Relaxed structures: R-3c Ga2O3(01-12) on Pnma YScO3(110)

2 cells of Ga2O3(01-12) on 1 of YScO3(110), with [01-1-1] along [001]; the film is strained by +1.8% and −2.3% in the plane and +0.6% along its normal. The learned potential PET-MAD placed the film on the substrate, for up to three pairs of terminations. DFT then relaxed up to 6 Å on each side of the interface, with the rest of the substrate held and the rest of the film rigid, and the same atoms of each slab alone.

The strained slab of R-3c Ga2O3(01-12) alone (40 Ga and 60 O atoms), relaxed in r2SCAN+rVV10:
100
Lattice="5.4169 0 0 0 9.7409 0 0 0 30.24" pbc="T T F"
O 3.732 0.704 6.76
O 1.023 4.624 6.76
O 3.732 5.575 6.76
O 1.023 9.494 6.759
Ga 0.097 1.302 7.167
Ga 2.806 4.027 7.167
Ga 0.098 6.172 7.167
Ga 2.805 8.898 7.167
O 1.649 2.397 7.737
O 4.358 2.933 7.737
O 1.649 7.267 7.737
O 4.357 7.803 7.736
Ga 3.162 1.487 8.554
Ga 0.454 3.842 8.554
Ga 3.162 6.357 8.554
Ga 0.453 8.713 8.554
O 5.107 0.685 8.99
O 2.399 4.644 8.99
O 5.107 5.556 8.99
O 2.399 9.514 8.99
O 3.318 2.197 10.339
O 0.61 3.133 10.339
O 3.318 7.068 10.339
O 0.61 8.003 10.339
Ga 5.236 1.44 10.717
Ga 2.527 3.89 10.718
Ga 5.236 6.31 10.717
Ga 2.527 8.76 10.718
O 1.325 0.494 11.487
O 4.034 4.835 11.487
O 1.326 5.365 11.487
O 4.034 9.706 11.487
Ga 2.836 1.438 12.233
Ga 0.128 3.891 12.233
Ga 2.836 6.309 12.233
Ga 0.128 8.761 12.233
O 4.754 2.19 12.571
O 2.045 3.14 12.571
O 4.754 7.06 12.571
O 2.045 8.011 12.571
O 2.987 0.708 14.004
O 0.28 4.627 14.005
O 2.987 5.579 14.004
O 0.28 9.498 14.005
Ga 4.903 1.459 14.343
Ga 2.194 3.879 14.342
Ga 4.903 6.33 14.343
Ga 2.194 8.75 14.342
O 0.996 2.402 15.114
O 3.706 2.93 15.113
O 0.996 7.273 15.114
O 3.706 7.801 15.113
Ga 2.506 1.456 15.886
Ga 5.215 3.874 15.885
Ga 2.506 6.326 15.886
Ga 5.215 8.744 15.885
O 4.423 0.705 16.223
O 1.716 4.625 16.223
O 4.423 5.576 16.223
O 1.716 9.495 16.223
O 2.659 2.192 17.657
O 5.366 3.144 17.656
O 2.659 7.063 17.657
O 5.366 8.014 17.656
Ga 4.573 1.444 17.995
Ga 1.865 3.894 17.995
Ga 4.573 6.314 17.995
Ga 1.865 8.765 17.995
O 0.667 0.495 18.766
O 3.375 4.837 18.766
O 0.667 5.366 18.766
O 3.375 9.708 18.766
Ga 2.178 1.441 19.526
Ga 4.885 3.894 19.527
Ga 2.178 6.311 19.526
Ga 4.885 8.765 19.527
O 4.094 2.2 19.897
O 1.383 3.133 19.899
O 4.094 7.07 19.897
O 1.383 8.004 19.899
O 2.312 0.687 21.258
O 5.024 4.648 21.259
O 2.312 5.558 21.258
O 5.024 9.518 21.259
Ga 4.25 1.49 21.686
Ga 1.542 3.843 21.686
Ga 4.25 6.361 21.686
Ga 1.542 8.713 21.686
O 0.346 2.398 22.507
O 3.056 2.934 22.505
O 0.346 7.269 22.507
O 3.056 7.804 22.505
Ga 1.894 1.301 23.079
Ga 4.603 4.032 23.078
Ga 1.894 6.172 23.079
Ga 4.603 8.902 23.078
O 3.678 0.711 23.496
O 0.971 4.619 23.496
O 3.678 5.581 23.496
O 0.971 9.49 23.496

The interface (40 Ga, 108 O, 16 Sc and 16 Y atoms), relaxed in r2SCAN+rVV10:
180
Lattice="5.4169 0 0 0 9.7409 0 0 0 50.4" pbc="T T F"
O 0.704 5.636 7
O 3.444 7.277 7.532
Y 2.659 5.24 7.566
O 3.901 3.228 7.711
Sc 5.254 6.801 8.25
Sc 2.573 2.067 8.529
O 1.339 0.5 8.749
O 1.793 3.787 9.22
Y 2.679 8.495 9.231
O 4.268 5.472 9.483
Y 5.088 3.46 9.645
O 1.553 6.61 9.584
O 4.783 8.318 9.746
O 3.813 1.438 9.952
Sc 0.12 0.326 10.508
Sc 2.597 5.182 10.682
O 1.699 8.982 11.243
O 0.749 2.133 11.399
Y 0.076 7.031 11.477
O 3.719 3.709 11.689
O 1.009 5.007 11.919
O 3.377 6.596 12.026
Y 2.847 1.656 12.06
O 4.395 9.485 12.31
Sc 0 3.511 12.918
Sc 2.708 8.382 12.918
O 1.025 7.305 13.498
O 2.006 0.429 13.811
Y 2.606 5.322 13.78
O 4.392 2.051 14.028
O 1.683 3.296 14.122
O 4.715 4.917 14.339
Y 5.314 0.025 14.369
O 3.734 7.782 14.652
Sc 2.708 1.835 15.232
Sc 0 6.705 15.232
O 1.683 5.629 15.812
Y 0.102 3.646 16.094
O 0.702 8.494 16.125
O 3.734 0.374 16.342
O 1.025 1.619 16.436
O 3.41 3.241 16.653
Y 2.811 8.089 16.683
O 4.392 6.106 16.966
Sc 0 0.159 17.546
Sc 2.708 5.029 17.546
O 1.025 3.952 18.126
Y 2.606 1.969 18.408
O 2.006 6.817 18.439
O 4.392 8.439 18.656
O 1.683 9.684 18.75
O 4.715 1.565 18.967
Y 5.314 6.413 18.997
O 3.734 4.43 19.28
Sc 0 3.353 19.86
Sc 2.708 8.223 19.86
O 1.653 2.255 20.502
Y 0.109 0.326 20.771
O 0.662 5.13 20.775
O 3.725 6.723 20.868
O 1.013 8.028 21.062
Y 2.79 4.724 21.269
O 3.4 9.624 21.38
O 4.371 2.736 21.482
Sc 5.332 6.629 22.072
Sc 2.793 1.662 22.272
O 1.069 0.687 22.967
O 2.167 3.515 23.002
O 4.332 5.143 23.296
O 1.531 6.229 23.333
Y 0.041 3.149 23.367
O 4.663 8.132 23.394
Y 2.453 8.224 23.363
O 3.975 1.593 24.017
Sc 5.176 0.06 24.442
Sc 2.659 4.92 24.542
Y 5.382 6.457 25.102
O 0.869 4.074 25.158
O 3.245 6.9 25.17
O 1.06 8.439 25.226
O 4.334 0.065 26.456
O 4.065 4.914 26.536
O 1.532 1.024 26.635
O 1.351 5.871 26.811
Ga 3.328 1.556 26.995
Ga 0.592 4.101 26.979
Ga 3.157 6.588 27.025
Ga 0.817 9.056 26.991
O 4.845 2.641 27.62
O 4.89 7.521 27.629
O 2.179 3.184 27.694
O 2.232 8.091 27.817
Ga 0.969 1.711 28.427
Ga 3.651 4.121 28.463
Ga 3.786 8.963 28.489
Ga 0.878 6.543 28.558
O 2.963 0.909 28.836
O 0.21 9.73 28.838
O 0.115 4.824 28.859
O 2.876 5.804 28.879
O 1.121 2.397 30.221
O 3.822 3.354 30.246
O 1.11 7.285 30.275
O 3.862 8.221 30.262
Ga 3.043 1.659 30.585
Ga 0.317 4.088 30.605
Ga 3.048 6.529 30.611
Ga 0.339 8.994 30.615
O 1.852 0.184 31.364
O 4.555 0.715 31.37
O 1.829 5.045 31.37
O 4.546 5.58 31.382
Ga 0.644 1.653 32.129
Ga 3.352 4.106 32.129
Ga 0.644 6.523 32.129
Ga 3.352 8.976 32.129
O 2.562 2.404 32.466
O 5.269 3.355 32.466
O 2.562 7.275 32.466
O 5.269 8.225 32.466
O 0.795 0.923 33.9
O 3.505 4.842 33.901
O 0.795 5.793 33.9
O 3.505 9.712 33.901
Ga 2.711 1.674 34.239
Ga 0.002 4.094 34.238
Ga 2.711 6.544 34.239
Ga 0.002 8.964 34.238
O 4.221 2.617 35.009
O 1.513 3.145 35.009
O 4.221 7.487 35.009
O 1.513 8.015 35.009
Ga 0.314 1.67 35.782
Ga 3.022 4.088 35.781
Ga 0.314 6.541 35.782
Ga 3.022 8.959 35.781
O 2.231 0.92 36.119
O 4.941 4.84 36.119
O 2.231 5.79 36.119
O 4.941 9.71 36.119
O 0.466 2.407 37.553
O 3.174 3.358 37.552
O 0.466 7.277 37.553
O 3.174 8.229 37.552
Ga 2.381 1.659 37.89
Ga 5.09 4.109 37.891
Ga 2.381 6.529 37.89
Ga 5.09 8.979 37.891
O 1.183 0.181 38.661
O 3.892 0.71 38.661
O 1.183 5.052 38.661
O 3.892 5.58 38.661
Ga 5.402 1.656 39.422
Ga 2.693 4.109 39.422
Ga 5.402 6.526 39.422
Ga 2.693 8.979 39.422
O 1.902 2.414 39.793
O 4.608 3.348 39.795
O 1.902 7.285 39.793
O 4.608 8.218 39.795
O 0.12 0.902 41.154
O 2.832 4.862 41.154
O 0.12 5.772 41.154
O 2.832 9.733 41.154
Ga 2.058 1.705 41.582
Ga 4.767 4.057 41.582
Ga 2.058 6.575 41.582
Ga 4.767 8.928 41.582
O 3.571 2.613 42.403
O 0.864 3.148 42.4
O 3.571 7.483 42.403
O 0.864 8.019 42.4
Ga 5.118 1.516 42.975
Ga 2.411 4.247 42.974
Ga 5.118 6.386 42.975
Ga 2.411 9.117 42.974
O 1.486 0.925 43.392
O 4.196 4.834 43.391
O 1.486 5.796 43.392
O 4.196 9.704 43.391
